Relaxed structures: Fm-3m Pt(111) on P-3m1 SnSe2(0001)

13 cells of Pt(111) on 7 of SnSe2(0001), with [4-1-3] along [5-4-10]; the film is strained by +1.1% and +1.1% in the plane and −1.3% along its normal. The learned potential PET-MAD placed the film on the substrate, for up to three pairs of terminations. DFT then relaxed up to 6 Å on each side of the interface, with the rest of the substrate held and the rest of the film rigid, and the same atoms of each slab alone.

The interface (Pt78Se56Sn28), relaxed in r2SCAN+rVV10:
162
Lattice="-1.9172 9.9623 0 -7.669 -6.6416 0 0 0 50.4" pbc="T T F"
Se -7.662 -2.209 7.566
Se -3.827 -2.209 7.566
Se -5.744 1.112 7.566
Se -1.91 1.112 7.566
Se -7.661 4.433 7.566
Se -3.827 4.433 7.566
Se -1.91 7.754 7.566
Sn -5.744 -3.318 9.133
Sn -7.661 0.003 9.133
Sn -3.827 0.003 9.133
Sn -9.578 3.324 9.133
Sn -5.744 3.324 9.133
Sn -1.909 3.324 9.133
Sn -3.827 6.645 9.133
Se -7.664 -4.425 10.707
Se -5.747 -1.104 10.707
Se -1.912 -1.104 10.707
Se -7.664 2.217 10.707
Se -3.83 2.217 10.707
Se -5.747 5.537 10.707
Se -1.912 5.537 10.707
Se -7.669 -2.214 13.74
Se -3.834 -2.214 13.74
Se -5.752 1.107 13.74
Se -1.917 1.107 13.74
Se -7.669 4.428 13.74
Se -3.834 4.428 13.74
Se -1.917 7.749 13.74
Sn -5.752 -3.321 15.316
Sn -7.669 0 15.316
Sn -3.834 0 15.316
Sn 0 0 15.316
Sn -5.752 3.321 15.316
Sn -1.917 3.321 15.316
Sn -3.834 6.642 15.316
Se -7.669 -4.428 16.891
Se -5.752 -1.107 16.891
Se -1.917 -1.107 16.891
Se -7.669 2.214 16.891
Se -3.834 2.214 16.891
Se -5.752 5.535 16.891
Se -1.917 5.535 16.891
Se -7.669 -2.214 19.96
Se -3.834 -2.214 19.96
Se -5.752 1.107 19.96
Se -1.917 1.107 19.96
Se -7.669 4.428 19.96
Se -3.834 4.428 19.96
Se -1.917 7.749 19.96
Sn -5.752 -3.321 21.536
Sn -7.669 0 21.536
Sn -3.834 0 21.536
Sn 0 0 21.536
Sn -5.752 3.321 21.536
Sn -1.917 3.321 21.536
Sn -3.834 6.642 21.536
Se -7.669 -4.428 23.111
Se -5.752 -1.107 23.111
Se -1.917 -1.107 23.111
Se -7.669 2.214 23.111
Se -3.834 2.214 23.111
Se -5.752 5.535 23.111
Se -1.917 5.535 23.111
Se -3.841 -2.226 25.985
Se -7.678 -2.153 26.131
Se -1.856 1.062 26.128
Se -3.899 4.381 26.129
Se -5.75 1.146 26.175
Se -7.716 4.404 26.182
Se -1.895 7.715 26.18
Sn -5.744 -3.276 27.592
Sn -3.804 -0.045 27.585
Sn -1.923 3.308 27.633
Sn -3.895 6.616 27.595
Sn -7.618 0.012 27.793
Sn -5.796 3.355 27.795
Sn -1.938 9.894 27.796
Se -7.715 -4.403 29.286
Se -3.786 2.212 29.291
Se -1.933 5.466 29.286
Se -1.917 -1.22 29.567
Se -5.681 -1.071 29.567
Se -5.84 5.572 29.579
Se -7.678 2.199 29.7
Pt -5.442 -4.537 31.606
Pt -3.836 -2.239 31.609
Pt -6.655 -2.002 31.607
Pt -2.227 0.087 31.611
Pt -5.029 0.306 31.599
Pt -0.583 2.366 31.591
Pt -3.391 2.605 31.598
Pt -1.78 4.91 31.587
Pt -4.545 5.165 31.617
Pt -2.964 7.483 31.597
Pt -7.838 0.552 31.656
Pt -6.172 2.875 31.666
Pt -9.019 3.154 31.665
Pt -1.926 3.325 33.82
Pt -6.781 -3.562 33.856
Pt -2.372 -1.537 33.91
Pt -5.162 -1.29 33.907
Pt -7.974 -1.012 33.862
Pt -0.742 0.778 33.871
Pt -3.547 0.998 33.857
Pt -6.339 1.267 33.911
Pt -9.162 1.537 33.91
Pt -4.726 3.566 33.873
Pt -7.529 3.854 33.915
Pt -3.111 5.887 33.852
Pt -5.9 6.137 33.914
Pt -6.947 -5.155 36.105
Pt -5.327 -2.877 36.117
Pt -8.129 -2.622 36.076
Pt -3.698 -0.563 36.116
Pt -6.512 -0.326 36.111
Pt -2.08 1.744 36.082
Pt -4.864 1.983 36.1
Pt -7.676 2.241 36.111
Pt -3.237 4.281 36.078
Pt -6.04 4.531 36.111
Pt -1.632 6.573 36.099
Pt -4.419 6.832 36.116
Pt -2.809 9.156 36.111
Pt -5.466 -4.47 38.312
Pt -3.844 -2.171 38.312
Pt -6.646 -1.915 38.312
Pt -2.222 0.128 38.312
Pt -5.024 0.384 38.312
Pt -7.826 0.639 38.312
Pt -0.6 2.427 38.312
Pt -3.402 2.683 38.312
Pt -6.204 2.938 38.312
Pt -9.006 3.193 38.312
Pt -1.78 4.982 38.312
Pt -4.582 5.237 38.312
Pt -2.959 7.536 38.312
Pt -6.794 -3.531 40.529
Pt -2.37 -1.487 40.529
Pt -5.172 -1.232 40.529
Pt -7.974 -0.977 40.529
Pt -0.748 0.811 40.529
Pt -3.55 1.067 40.529
Pt -6.352 1.322 40.529
Pt -9.154 1.578 40.529
Pt -1.927 3.366 40.529
Pt -4.73 3.621 40.529
Pt -7.532 3.877 40.529
Pt -3.107 5.92 40.529
Pt -5.909 6.176 40.529
Pt -6.944 -5.145 42.786
Pt -5.322 -2.846 42.786
Pt -8.124 -2.59 42.786
Pt -3.7 -0.547 42.786
Pt -6.502 -0.291 42.786
Pt -2.078 1.752 42.786
Pt -4.88 2.008 42.786
Pt -7.682 2.263 42.786
Pt -3.257 4.307 42.786
Pt -6.06 4.562 42.786
Pt -1.635 6.606 42.786
Pt -4.437 6.861 42.786
Pt -2.815 9.16 42.786

The strained slab of Fm-3m Pt(111) alone (Pt78), relaxed in r2SCAN+rVV10:
78
Lattice="-1.9172 9.9623 0 -7.669 -6.6416 0 0 0 25.6" pbc="T T F"
Pt -5.469 -4.494 7.245
Pt -3.847 -2.195 7.245
Pt -6.649 -1.94 7.245
Pt -2.225 0.104 7.245
Pt -5.027 0.359 7.245
Pt -7.829 0.614 7.245
Pt -0.603 2.403 7.245
Pt -3.405 2.658 7.245
Pt -6.207 2.913 7.245
Pt -9.009 3.169 7.245
Pt -1.782 4.957 7.245
Pt -4.585 5.213 7.245
Pt -2.962 7.512 7.245
Pt -6.802 -3.565 9.499
Pt -2.378 -1.522 9.499
Pt -5.18 -1.267 9.499
Pt -7.982 -1.011 9.5
Pt -0.755 0.777 9.499
Pt -3.558 1.032 9.5
Pt -6.36 1.288 9.5
Pt -9.162 1.544 9.5
Pt -1.935 3.332 9.5
Pt -4.737 3.587 9.5
Pt -7.539 3.842 9.5
Pt -3.115 5.886 9.499
Pt -5.917 6.142 9.5
Pt -6.945 -5.194 11.706
Pt -5.323 -2.895 11.706
Pt -8.125 -2.639 11.706
Pt -3.701 -0.596 11.706
Pt -6.503 -0.34 11.706
Pt -2.079 1.703 11.706
Pt -4.881 1.959 11.706
Pt -7.683 2.214 11.706
Pt -3.258 4.258 11.706
Pt -6.06 4.513 11.706
Pt -1.636 6.557 11.706
Pt -4.438 6.812 11.706
Pt -2.816 9.111 11.706
Pt -5.466 -4.514 13.908
Pt -3.844 -2.215 13.908
Pt -6.646 -1.96 13.908
Pt -2.222 0.084 13.908
Pt -5.024 0.339 13.908
Pt -7.826 0.595 13.908
Pt -0.599 2.383 13.908
Pt -3.401 2.638 13.908
Pt -6.204 2.894 13.908
Pt -9.006 3.149 13.908
Pt -1.779 4.937 13.908
Pt -4.581 5.192 13.908
Pt -2.959 7.492 13.908
Pt -6.794 -3.575 16.125
Pt -2.37 -1.532 16.125
Pt -5.172 -1.276 16.125
Pt -7.974 -1.021 16.125
Pt -0.747 0.767 16.125
Pt -3.549 1.022 16.125
Pt -6.352 1.278 16.125
Pt -9.154 1.533 16.125
Pt -1.927 3.322 16.125
Pt -4.729 3.577 16.125
Pt -7.531 3.832 16.125
Pt -3.107 5.876 16.125
Pt -5.909 6.131 16.125
Pt -6.944 -5.189 18.382
Pt -5.322 -2.89 18.382
Pt -8.124 -2.635 18.382
Pt -3.7 -0.591 18.382
Pt -6.502 -0.336 18.382
Pt -2.077 1.708 18.382
Pt -4.88 1.963 18.382
Pt -7.682 2.219 18.382
Pt -3.257 4.262 18.382
Pt -6.059 4.518 18.382
Pt -1.635 6.561 18.382
Pt -4.437 6.817 18.382
Pt -2.815 9.116 18.382
